Relaxed structures from a DFT study of the aqueous cleavage of the B-O bond of B(OH)2-OSi(OH)3 (a cluster model of borosilicate glass) by HF with H3O⁺; 3 further explicit waters, its parts already together

They can include metastable forms and fragments. Learned potentials proposed many of the starting structures.

The reactants' complex (1 B, 1 F, 15 H, 10 O and 1 Si atoms, charge +1, singlet), relaxed in B3LYP-D4 in a continuum of water:
28
pbc="F F F"
O 2.188 2.269 2.132
Si 1.47 1.113 1.236
O -0.172 1.3 1.182
O 2.016 1.166 -0.278
O 1.845 -0.259 2.026
B 1.5 -1.562 2.24
O 0.466 -2.129 1.525
O 2.159 -2.326 3.158
F 1.049 -0.315 -2.155
O -1.814 1.61 -0.832
O -0.396 1.73 -2.897
O -2.853 -0.807 -0.969
O -0.381 -1.82 -0.98
H 2.115 3.194 1.853
H -0.68 1.286 2.009
H 1.657 0.576 -0.998
H 0.291 -3.053 1.767
H 2.863 -1.846 3.621
H 0.265 -1.131 -1.523
H -1.164 1.527 -0.064
H -1.247 1.696 -1.717
H -2.292 0.726 -0.885
H -0.901 1.561 -3.709
H 0.178 0.93 -2.756
H -3.373 -1.006 -1.766
H -3.409 -1.076 -0.218
H -0.065 -1.889 -0.034
H -1.317 -1.466 -0.968

The products' complex (1 B, 1 F, 15 H, 10 O and 1 Si atoms, charge +1, singlet), relaxed in B3LYP-D4 in a continuum of water:
28
pbc="F F F"
O -0.332 -0.588 -3.85
Si 0.065 -0.504 -2.262
O 0.637 1.017 -2.13
O 1.167 -1.674 -1.95
O -1.186 -0.782 -1.244
B -0.302 -2.079 1.245
O -0.864 -1.141 2.072
O 0.976 -2.019 0.821
F -1.037 -3.147 0.872
O 2.649 -0.086 1.651
O 1.322 1.882 0.376
O -2.683 1.43 -0.493
O -0.942 1.449 1.435
H -0.672 -1.427 -4.194
H 0.921 1.346 -1.245
H 1.227 -1.944 -1.009
H -1.764 -1.364 2.364
H 1.537 -1.281 1.179
H -0.885 0.488 1.71
H 3.553 -0.298 1.365
H -1.792 -0.036 -1.041
H 2.707 0.036 2.613
H 1.921 1.238 0.838
H 1.713 2.763 0.489
H -2.652 2.189 -1.099
H -3.614 1.34 -0.23
H -0.027 1.691 1.014
H -1.645 1.5 0.702

An intermediate (1 B, 1 F, 15 H, 10 O and 1 Si atoms, charge +1, singlet), relaxed in B3LYP-D4 in a continuum of water:
28
pbc="F F F"
O 1.302 1.988 0.593
Si 1.474 1.269 -0.883
O 0.642 2.028 -2.061
O 3.067 1.391 -1.242
O 0.992 -0.24 -0.635
B 0.085 -1.265 -1.027
O -1.384 -0.84 -0.852
O 0.315 -2.422 -0.174
F 0.186 -1.593 -2.398
O 0.366 0.439 2.593
O -1.956 1.189 -2.447
O 1.103 -1.96 2.126
O -2.088 -0.14 1.501
H 1.602 2.9 0.727
H -0.304 1.797 -2.212
H 3.358 1.173 -2.14
H -1.673 -0.104 -1.469
H -0.34 -3.129 -0.277
H -1.657 -0.577 0.105
H 0.759 1.077 1.943
H 0.734 -2.188 1.144
H 0.527 0.798 3.48
H -2.671 1.774 -2.147
H -2.175 0.959 -3.366
H 0.668 -2.553 2.764
H 0.832 -0.992 2.358
H -1.269 0.092 2.001
H -2.496 -0.87 1.993

An intermediate (1 B, 1 F, 15 H, 10 O and 1 Si atoms, charge +1, singlet), relaxed in B3LYP-D4 in a continuum of water:
28
pbc="F F F"
O 1.373 2.707 1.993
Si 1.542 1.441 0.973
O 1.68 1.92 -0.603
O 2.936 0.676 1.328
O 0.271 0.441 1.002
B -1.174 0.69 1.072
O -1.724 0.604 -0.28
O -1.854 -0.31 1.91
F -1.4 1.994 1.63
O 0.564 -2.095 -0.088
O -0.169 0.937 -2.191
O 0.518 -1.511 -2.824
O -1.636 -2.604 0.981
H 0.461 3.012 2.138
H 2.365 2.55 -0.875
H 3.116 0.422 2.246
H -0.892 0.805 -1.43
H -1.559 -0.281 2.833
H -2.652 0.874 -0.343
H -0.729 -2.495 0.449
H 0.539 -1.982 -1.065
H 0.588 -1.178 0.272
H 0.116 0.013 -2.49
H 0.613 1.353 -1.716
H 1.372 -1.605 -3.278
H -0.126 -1.97 -3.389
H -2.348 -2.771 0.338
H -1.791 -1.636 1.407

An intermediate (1 B, 1 F, 15 H, 10 O and 1 Si atoms, charge +1, singlet), relaxed in B3LYP-D4 in a continuum of water:
28
pbc="F F F"
O 2.038 -0.568 0.408
Si 0.843 -1.492 0.976
O 0.598 -2.842 0.108
O 1.266 -1.729 2.53
O -0.639 -0.686 0.952
B -1.905 -1.02 0.102
O -1.661 -0.418 -1.193
O -2.067 -2.44 -0.012
F -2.967 -0.405 0.796
O -0.75 1.515 2.042
O -0.066 1.394 -1.856
O 0.374 3.069 0.119
O 2.152 0.053 -2.243
H 2.108 -0.374 -0.557
H -0.357 -3.016 -0.076
H 0.68 -2.236 3.112
H 0.802 0.919 -2.054
H -2.481 -2.825 0.775
H -0.237 1.539 2.866
H -0.75 0.667 -1.546
H -0.311 2.153 1.423
H -0.693 0.279 1.454
H -2.342 -0.625 -1.849
H 0.101 2.045 -1.101
H -0.039 3.939 -0.016
H 1.321 3.25 0.243
H 2.93 0.547 -2.55
H 2.056 -0.695 -2.857
